Relaxed crystal structures

SrBeSbH (P4/nmm), relaxed in r2SCAN+rVV10:
{"group": "P4/nmm", "origin": 2, "cell": {"a": 4.14, "c": 9.096}, "sites": [["Sr", "2c", 0.25, 0.25, 0.1471], ["Be", "2b", 0.75, 0.25, 0.5], ["Sb", "2c", 0.25, 0.25, 0.6617], ["H", "2a", 0.75, 0.25, 0]]}
